Relaxed structures: Pm-3m TiRu(100) on Pbam Bi2Al4O9(010)

9 cells of TiRu(100) on 2 of Bi2Al4O9(010), with [01-3] along [101]; the film is strained by +4.8% and −1.3% in the plane and −0.3% along its normal. The learned potential PET-MAD placed the film on the substrate, for up to three pairs of terminations. DFT then relaxed up to 6 Å on each side of the interface, with the rest of the substrate held and the rest of the film rigid, and the same atoms of each slab alone.

The interface (40 Al, 20 Bi, 90 O, 36 Ru and 36 Ti atoms), relaxed in r2SCAN+rVV10:
222
Lattice="5.6766 7.6954 0 -5.6766 7.6954 0 0 0 48" pbc="T T F"
Bi -0.104 1.95 7.442
Bi -0.104 9.645 7.442
O 1.671 2.85 7.688
O 1.671 10.545 7.688
O -1.239 3.17 8.616
O -1.239 10.865 8.616
Al -2.858 10.312 8.973
Al 2.818 10.312 8.973
O 0.07 0.734 9.199
O 0.07 8.429 9.199
O -2.789 8.524 9.262
O 2.887 8.524 9.262
Al -4.187 7.62 10.127
Al -1.412 7.638 10.136
Al 1.49 7.62 10.127
Al 4.265 7.638 10.136
O 2.351 3.442 10.444
O 2.351 11.138 10.444
O -2.812 6.432 10.505
O 2.864 6.432 10.505
O 0.027 6.534 10.589
O 0.027 14.229 10.589
Bi 0.128 2.687 11.331
Al -2.91 4.877 11.345
Al 2.767 4.877 11.345
Bi 0.128 10.382 11.331
O -4.23 8.617 11.682
O -1.408 8.629 11.673
O 1.446 8.617 11.682
O 4.269 8.629 11.673
O -1.446 4.781 12.372
O -1.446 12.477 12.372
O 1.386 4.856 12.463
O 1.386 12.552 12.463
Bi -0.062 6.415 12.73
Bi -0.062 14.111 12.73
Al -2.809 8.847 12.757
Al 2.868 8.847 12.757
O -2.846 10.478 13.384
O 2.83 10.478 13.384
O 0 2.746 13.518
O 0 10.442 13.518
Al -1.477 3.848 14.072
Al 1.477 3.848 14.072
O -2.838 7.695 14.072
O 2.838 7.695 14.072
Al -1.477 11.543 14.072
Al 1.477 11.543 14.072
O 0 4.949 14.627
O 0 12.645 14.627
O -2.838 4.905 14.778
O 2.838 4.905 14.778
Bi 0 1.285 15.41
Al -2.838 6.551 15.386
Al 2.838 6.551 15.386
Bi 0 8.98 15.41
O -1.421 2.874 15.742
O 1.421 2.874 15.742
O -1.421 10.569 15.742
O 1.421 10.569 15.742
O -4.256 6.722 16.453
O -1.421 6.722 16.453
O 1.421 6.722 16.453
O 4.256 6.722 16.453
Bi 0 5.132 16.786
Al -2.838 10.398 16.81
Al 2.838 10.398 16.81
Bi 0 12.828 16.786
O -2.838 8.753 17.417
O 2.838 8.753 17.417
O 0 1.102 17.569
O 0 8.797 17.569
O -2.838 3.848 18.123
O 2.838 3.848 18.123
Al -4.199 7.695 18.123
Al -1.477 7.695 18.123
Al 1.477 7.695 18.123
Al 4.199 7.695 18.123
O 0 6.594 18.677
O 0 14.289 18.677
O -2.838 6.638 18.829
O 2.838 6.638 18.829
Al -2.838 4.992 19.436
Al 2.838 4.992 19.436
Bi 0 2.563 19.46
Bi 0 10.259 19.46
O -4.256 8.669 19.793
O -1.421 8.669 19.793
O 1.421 8.669 19.793
O 4.256 8.669 19.793
O -1.421 4.821 20.504
O 1.421 4.821 20.504
O -1.421 12.517 20.504
O 1.421 12.517 20.504
Bi 0 6.411 20.837
Bi 0 14.106 20.837
Al -2.838 8.84 20.861
Al 2.838 8.84 20.861
O -2.838 10.486 21.468
O 2.838 10.486 21.468
O 0 2.746 21.62
O 0 10.442 21.62
Al -1.477 3.848 22.174
Al 1.477 3.848 22.174
O -2.838 7.695 22.174
O 2.838 7.695 22.174
Al -1.477 11.543 22.174
Al 1.477 11.543 22.174
O -0.002 4.946 22.741
O -0.004 12.639 22.765
O -2.849 4.893 22.866
O 2.85 4.894 22.863
Bi 0.008 1.33 23.526
Al -2.863 6.528 23.454
Al 2.843 6.526 23.457
Bi 0.024 9.006 23.561
O -1.443 2.86 23.846
O 1.443 2.884 23.862
O -1.401 10.595 23.858
O 1.431 10.61 23.892
O -4.277 6.698 24.543
O -1.455 6.722 24.506
O 1.449 6.712 24.525
O 4.239 6.69 24.569
Al -2.814 10.476 24.946
Bi -0.024 12.736 24.896
Bi -0.029 5.119 24.972
Al 2.855 10.467 24.98
O -2.841 8.855 25.632
O -0.022 1.106 25.69
O 0.002 8.821 25.704
O 2.814 8.853 25.704
O -2.735 4.08 26.125
O 2.999 4.094 26.083
Al 1.407 7.629 26.124
Al -4.244 7.714 26.086
Al -1.442 7.656 26.104
Al 4.211 7.701 26.113
O -0.023 6.583 26.712
O -2.897 6.824 26.924
O 2.851 6.826 27.015
O -0.03 14.444 26.969
Al -2.876 5.165 27.445
Al 2.983 5.119 27.451
O 1.357 12.65 28.547
Bi 0.547 1.669 28.738
Bi -0.539 8.95 28.693
O -1.298 12.805 28.666
O 1.882 4.952 28.806
O -1.83 5.208 28.875
Ti 0.171 14.159 28.924
Ti -0.355 11.43 29.992
Ti -0.968 6.403 30.089
Ti 1.03 4.083 30.205
Ti -3.311 4.861 30.247
Ti 3.24 5.736 30.209
Ti -2.825 9.116 30.343
Ti -1.557 2.339 30.417
Ti 1.595 8.369 30.37
Ru 0.656 1.902 31.737
Ru 1.225 6.228 31.737
Ru -3.052 7.003 31.665
Ru 3.77 7.908 31.682
Ru -0.585 8.808 31.673
Ru 1.93 10.499 31.69
Ru -2.498 11.333 31.683
Ru 0.043 13.048 31.682
Ru -1.18 4.431 31.778
Ti -0.918 6.65 33.239
Ti -5.327 7.468 33.167
Ti -0.274 10.936 33.191
Ti -1.536 2.323 33.321
Ti 0.986 4.038 33.282
Ti -3.435 4.927 33.284
Ti 3.508 5.779 33.256
Ti 1.613 8.344 33.303
Ti -2.8 9.178 33.285
Ru 0.669 1.913 34.733
Ru -1.229 4.494 34.749
Ru 1.296 6.205 34.741
Ru -3.124 7.062 34.727
Ru 3.824 7.904 34.733
Ru -0.599 8.776 34.717
Ru 1.918 10.482 34.731
Ru -2.486 11.33 34.723
Ru 0.033 13.051 34.729
Ti -1.542 2.354 36.301
Ti 0.981 4.064 36.301
Ti -3.434 4.919 36.301
Ti 3.504 5.774 36.301
Ti -0.912 6.629 36.301
Ti -5.327 7.484 36.301
Ti 1.611 8.339 36.301
Ti -2.804 9.194 36.301
Ti -0.281 10.904 36.301
Ru 0.669 1.926 37.751
Ru -1.224 4.491 37.751
Ru 1.3 6.201 37.751
Ru -3.116 7.056 37.751
Ru 3.822 7.911 37.751
Ru -0.593 8.767 37.751
Ru 1.93 10.477 37.751
Ru -2.485 11.332 37.751
Ru 0.038 13.042 37.751
Ti -1.54 2.35 39.4
Ti 0.983 4.06 39.4
Ti -3.432 4.915 39.4
Ti 3.506 5.77 39.4
Ti -0.909 6.625 39.4
Ti -5.325 7.48 39.4
Ti 1.613 8.335 39.4
Ti -2.802 9.19 39.4
Ti -0.279 10.9 39.4
Ru 0.669 1.923 40.604
Ru -1.223 4.489 40.604
Ru 1.3 6.199 40.604
Ru -3.115 7.054 40.604
Ru 3.823 7.909 40.604
Ru -0.592 8.764 40.604
Ru 1.931 10.474 40.604
Ru -2.485 11.329 40.604
Ru 0.038 13.039 40.604

The strained slab of Pm-3m TiRu(100) alone (36 Ru and 36 Ti atoms), relaxed in r2SCAN+rVV10:
72
Lattice="5.6766 7.6954 0 -5.6766 7.6954 0 0 0 24" pbc="T T F"
Ti -1.506 2.343 6.869
Ti 1.017 4.051 6.869
Ti -3.401 4.906 6.868
Ti 3.539 5.762 6.868
Ti -0.876 6.616 6.868
Ti -5.291 7.473 6.868
Ti 1.648 8.327 6.869
Ti -2.768 9.181 6.868
Ti -0.247 10.892 6.868
Ru 0.7 1.914 8.217
Ru -1.192 4.479 8.217
Ru 1.331 6.189 8.216
Ru -3.084 7.044 8.217
Ru 3.853 7.899 8.217
Ru -0.562 8.754 8.217
Ru 1.961 10.464 8.217
Ru -2.454 11.32 8.217
Ru 0.069 13.03 8.217
Ti -1.507 2.341 9.832
Ti 1.016 4.051 9.832
Ti -3.4 4.906 9.832
Ti 3.539 5.761 9.832
Ti -0.877 6.616 9.832
Ti -5.292 7.472 9.832
Ti 1.646 8.327 9.832
Ti -2.769 9.181 9.832
Ti -0.246 10.892 9.832
Ru 0.7 1.914 11.279
Ru -1.193 4.479 11.279
Ru 1.33 6.189 11.279
Ru -3.085 7.045 11.279
Ru 3.853 7.9 11.279
Ru -0.562 8.755 11.279
Ru 1.961 10.465 11.279
Ru -2.454 11.32 11.279
Ru 0.069 13.03 11.279
Ti -1.509 2.342 12.851
Ti 1.014 4.052 12.851
Ti -3.401 4.907 12.851
Ti 3.537 5.762 12.851
Ti -0.878 6.617 12.851
Ti -5.293 7.472 12.851
Ti 1.645 8.327 12.851
Ti -2.771 9.182 12.851
Ti -0.248 10.892 12.851
Ru 0.702 1.914 14.301
Ru -1.19 4.48 14.301
Ru 1.333 6.19 14.301
Ru -3.083 7.045 14.301
Ru 3.856 7.9 14.301
Ru -0.56 8.755 14.301
Ru 1.963 10.465 14.301
Ru -2.452 11.32 14.301
Ru 0.071 13.03 14.301
Ti -1.507 2.338 15.95
Ti 1.016 4.048 15.95
Ti -3.399 4.903 15.95
Ti 3.539 5.758 15.95
Ti -0.876 6.613 15.95
Ti -5.292 7.468 15.95
Ti 1.647 8.323 15.95
Ti -2.769 9.178 15.95
Ti -0.246 10.888 15.95
Ru 0.702 1.912 17.154
Ru -1.19 4.477 17.154
Ru 1.333 6.187 17.154
Ru -3.082 7.042 17.154
Ru 3.856 7.897 17.154
Ru -0.559 8.752 17.154
Ru 1.964 10.462 17.154
Ru -2.451 11.317 17.154
Ru 0.072 13.027 17.154
